Relaxed structures from a DFT study of the asymmetric 22.6° grain boundary (13 -11 3)/(7 13 -9) (Σ13) in fluorite CoSi2

They can include metastable forms and reference structures, such as a clean host or a free molecule. Learned potentials proposed many of the starting structures, and made any amorphous part.

A form of the boundary (105 Co and 210 Si atoms), relaxed in r2SCAN:
315
Lattice="9.9445 0 0.0102 -2.131 12.2826 -0.0004 1.5299 -5.1644 32.4534" pbc="T T T"
Si 8.9 3.842 0.036
Co -1.065 6.141 0
Si 6.75 11.523 0.238
Co 6.723 9.225 0.337
Si 6.744 6.922 0.378
Si 6.759 2.312 0.497
Co 6.753 0.016 0.632
Si 4.59 9.993 0.75
Co 4.643 3.108 0.864
Si 4.625 5.408 0.851
Si 4.617 0.806 0.976
Co 2.492 6.19 1.228
Si 2.479 8.493 1.219
Si 2.507 3.887 1.275
Si 0.349 11.567 1.449
Si 0.355 6.968 1.623
Co 0.331 9.271 1.579
Si 0.384 2.361 1.737
Co 0.356 0.061 1.851
Si 8.138 10.033 1.966
Co 8.18 3.136 2.094
Si 8.181 5.453 2.072
Si 8.164 0.83 2.246
Si 6.016 8.526 2.398
Si 6.047 3.927 2.506
Co 6.052 6.235 2.468
Si 3.912 11.611 2.7
Si 3.904 7 2.844
Co 3.887 9.312 2.884
Si 3.943 2.413 2.95
Co 3.903 0.106 3.053
Si 1.736 10.083 3.196
Si 1.8 5.503 3.305
Si 1.779 0.877 3.449
Co 1.83 3.187 3.356
Si -0.301 3.999 3.621
Co -0.348 6.301 3.72
Si -0.382 8.595 3.653
Si 7.462 11.626 3.888
Si 7.468 2.445 4.146
Si 7.444 7.038 4.109
Co 7.386 9.333 4.077
Co 7.462 0.103 4.375
Si 5.346 5.535 4.501
Si 5.297 10.104 4.467
Si 5.334 0.941 4.624
Co 5.333 3.236 4.608
Co 3.221 6.322 4.932
Si 3.185 8.616 4.932
Si 3.21 4.002 5.017
Si 3.177 -0.566 5.111
Co 1.029 9.392 5.328
Si 1.143 2.494 5.387
Si 1.076 7.067 5.355
Co 1.019 0.151 5.576
Co 8.968 3.373 5.653
Si -1.149 10.12 5.687
Si 8.909 1.016 5.803
Si 8.899 5.654 5.764
Si 6.814 4.028 6.132
Si 6.652 8.634 6.149
Co 6.723 6.331 6.232
Si 6.817 -0.646 6.449
Si 4.554 7.091 6.572
Co 4.687 0.291 6.683
Si 4.688 2.558 6.679
Si 2.456 10.299 6.759
Si 2.515 1.054 7.026
Si 2.583 5.626 6.996
Co 4.461 9.304 7.12
Co 2.526 3.343 7.234
Si 0.433 4.159 7.167
Si 0.257 8.646 7.286
Si 8.34 2.504 7.549
Si 10.069 -0.655 7.562
Co 0.48 6.368 7.595
Co 8.012 9.351 7.843
Si 8.255 7.018 7.889
Si 5.958 5.569 8.101
Si 6.274 0.936 8.288
Co 6.369 3.217 8.333
Co 7.871 -0.985 8.56
Si 3.837 -0.312 8.632
Si 3.17 8.008 8.566
Si 0.884 2.335 8.918
Si 4.178 3.654 8.889
Si 6.05 9.081 8.919
Co 1.678 0.203 9.008
Si -0.176 10.243 9.159
Co 1.027 8.214 9.399
Si 7.893 4.646 9.536
Si 5.801 -1.188 9.56
Si 1.532 5.844 9.608
Co 8.616 2.528 9.721
Si 9.404 0.339 9.78
Co 2.276 3.692 9.968
Co -0.692 6.274 10.063
Si 5.045 7.023 10.092
Si 8.404 8.414 10.087
Co 5.711 4.866 10.171
Si 3.025 1.543 10.283
Co 7.101 0.515 10.555
Si 6.486 2.762 10.566
Si 0.122 3.982 10.761
Co 2.929 7.28 10.768
Si 2.256 9.453 10.811
Si 7.947 -1.691 10.939
Si 3.628 5.109 11.123
Co 6.405 8.442 11.129
Si 1.475 -0.442 11.252
Si 7.199 6.305 11.349
Co 0.053 9.616 11.341
Si 4.958 0.717 11.631
Si 0.755 7.424 11.646
Co 5.806 -1.395 11.777
Si 8.657 1.993 11.932
Co 9.26 -0.215 12.023
Si 4.331 8.658 12.064
Si 2.216 3.127 12.192
Si 7.881 9.853 12.281
Co 2.868 0.922 12.446
Si 5.752 4.306 12.465
Si 3.589 -1.252 12.632
Co 6.461 2.06 12.648
Si -0.643 5.548 12.671
Si 7.199 -0.078 13.043
Co 0.091 3.416 12.981
Si 2.926 6.696 13.055
Si 0.75 1.178 13.254
Co 3.651 4.52 13.313
Si 6.471 7.892 13.38
Co 7.204 5.708 13.544
Si 4.325 2.335 13.575
Si 0.057 9.08 13.643
Si 7.881 3.52 13.842
Co 0.77 6.898 13.832
Si 5.762 -2.008 14.036
Si 1.524 4.743 14.174
Co 4.338 8.09 14.235
Si 9.304 -0.812 14.311
Si 5.072 5.927 14.453
Co 7.891 9.299 14.501
Si 2.903 0.369 14.665
Co 3.605 -1.822 14.821
Si 8.602 7.112 14.751
Si 6.456 1.557 14.94
Si 2.184 8.287 15.027
Co 7.179 -0.619 15.213
Si 0.074 2.778 15.219
Si 5.765 9.489 15.39
Co 0.767 0.585 15.466
Si 3.624 3.947 15.545
Si 1.487 -1.6 15.707
Co 4.326 1.774 15.787
Si 7.186 5.148 15.811
Si 5.025 -0.413 15.996
Co 7.877 2.961 16.055
Si 0.778 6.338 16.102
Si 8.565 0.78 16.361
Co 1.466 4.158 16.409
Si 4.318 7.531 16.467
Si 2.158 1.97 16.652
Co 5.018 5.344 16.676
Si 7.856 8.719 16.756
Si 5.719 3.171 16.918
Co 8.577 6.533 16.997
Si 3.578 -2.37 17.073
Si 9.269 4.34 17.244
Co 2.164 7.737 17.25
Si 7.159 -1.169 17.436
Si 2.888 5.561 17.523
Co 5.738 8.94 17.642
Si 0.742 0.006 17.712
Si 6.44 6.749 17.798
Co 1.452 -2.181 17.962
Si 4.271 1.192 18.01
Co 5.005 -0.972 18.228
Si 0.039 7.931 18.152
Si 7.82 2.376 18.289
Si 3.582 9.126 18.427
Co 8.573 0.221 18.631
Si 1.462 3.598 18.621
Si 9.286 -1.962 18.821
Co 2.139 1.41 18.919
Si 5.019 4.783 18.888
Si 2.872 -0.774 19.083
Co 5.692 2.598 19.151
Si 8.593 5.94 19.209
Si 6.417 0.422 19.408
Si 2.144 7.196 19.42
Co 9.253 3.702 19.482
Si 9.987 1.57 19.792
Co 2.882 5.058 19.815
Si 5.754 8.37 19.831
Si 3.592 2.812 19.999
Co 6.475 6.197 20.017
Si 1.463 -2.735 20.182
Si 7.127 3.991 20.271
Si 5.013 -1.54 20.399
Co 0.083 7.333 20.44
Si 0.686 5.125 20.531
Co 3.537 8.513 20.687
Si 8.589 -0.306 20.817
Si 4.386 6.402 20.832
Co 9.291 -2.498 21.122
Si 2.145 0.813 21.114
Si 7.869 7.56 21.211
Co 2.939 -1.324 21.334
Si 5.715 2.009 21.34
Si 1.396 8.809 21.524
Si 7.087 -2.335 21.653
Co 6.414 -0.161 21.695
Si 9.222 3.136 21.702
Si 2.857 4.357 21.897
Co 2.242 6.603 21.909
Si 6.319 5.575 22.18
Co 3.633 2.252 22.292
Si 0.939 -1.296 22.376
Si 4.298 0.095 22.371
Co 10.036 0.844 22.401
Co 7.067 3.426 22.495
Co 0.727 4.59 22.742
Si -0.061 6.779 22.683
Si 7.811 1.274 22.855
Si 1.451 2.472 22.927
Si 3.542 8.307 22.904
Co 8.317 -1.096 23.065
Si 9.519 -3.125 23.304
Si 3.293 -1.963 23.544
Si 8.459 4.783 23.545
Co 7.665 6.915 23.456
Si 5.166 3.464 23.574
Si 5.507 7.43 23.832
Si 6.173 -0.89 23.897
Co 1.472 8.103 23.903
Co 2.974 3.901 24.13
Si 3.07 6.182 24.175
Si 3.385 1.549 24.362
Co 1.331 -2.233 24.62
Si 1.088 0.1 24.575
Co 8.863 0.75 24.868
Si 1.004 4.614 24.914
Si -0.725 7.774 24.901
Si 9.086 -1.528 25.177
Co 6.817 3.775 25.229
Co 4.882 -2.186 25.343
Si 8.91 2.959 25.296
Si 6.828 6.064 25.437
Si 6.76 1.492 25.467
Si 6.887 -3.181 25.704
Si 4.655 4.56 25.784
Co 4.656 6.827 25.78
Si 4.789 0.027 25.892
Si 2.526 7.764 26.015
Co 2.62 0.787 26.231
Si 2.691 -1.516 26.314
Si 2.529 3.09 26.331
Si 0.445 1.464 26.699
Si 0.434 6.102 26.66
Si 10.493 -3.002 26.776
Co 0.376 3.746 26.811
Co 8.324 6.967 26.887
Co 8.314 -2.274 27.135
Si 8.267 0.051 27.108
Si 8.2 4.624 27.076
Si 6.133 3.116 27.446
Si 6.167 7.685 27.352
Si 6.159 -1.497 27.531
Co 6.123 0.796 27.532
Si 4.009 6.177 27.839
Co 4.011 3.882 27.855
Si 4.047 -2.986 27.996
Si 3.998 1.583 27.963
Co 1.881 7.015 28.088
Si 1.875 4.673 28.317
Co 1.958 -2.215 28.386
Si 1.899 0.08 28.354
Si 1.881 -4.508 28.575
Co 9.691 0.817 28.743
Si 9.725 -1.477 28.81
Si 9.644 3.119 28.842
Si 7.564 6.242 29.014
Co 7.513 3.931 29.107
Si 7.544 1.616 29.158
Si 7.608 -2.965 29.268
Co 5.44 7.012 29.411
Si 5.4 4.706 29.513
Co 5.456 -2.194 29.579
Si 5.44 0.118 29.619
Si 5.431 -4.493 29.763
Co 3.292 0.883 29.995
Si 3.296 3.192 29.957
Si 3.328 -1.408 30.066
Si 1.179 6.288 30.218
Si 1.162 1.665 30.391
Co 1.164 3.982 30.369
Si 1.205 -2.915 30.497
Co 8.987 7.057 30.613
Si 8.96 4.757 30.726
Si 8.988 0.151 30.84
Co 9.013 -2.153 30.884
Si 8.995 -4.448 31.014
Si 6.865 -1.375 31.244
Co 6.851 0.928 31.235
Si 6.837 3.232 31.188
Si 4.727 6.313 31.487
Si 4.719 1.71 31.613
Co 4.701 4.01 31.599
Si 4.754 -2.874 31.713
Co 2.59 7.102 31.832
Si 2.584 4.806 31.966
Co 2.62 -2.107 32.126
Si 2.599 0.196 32.085
Si 2.594 -4.405 32.225
Si 0.443 3.276 32.427
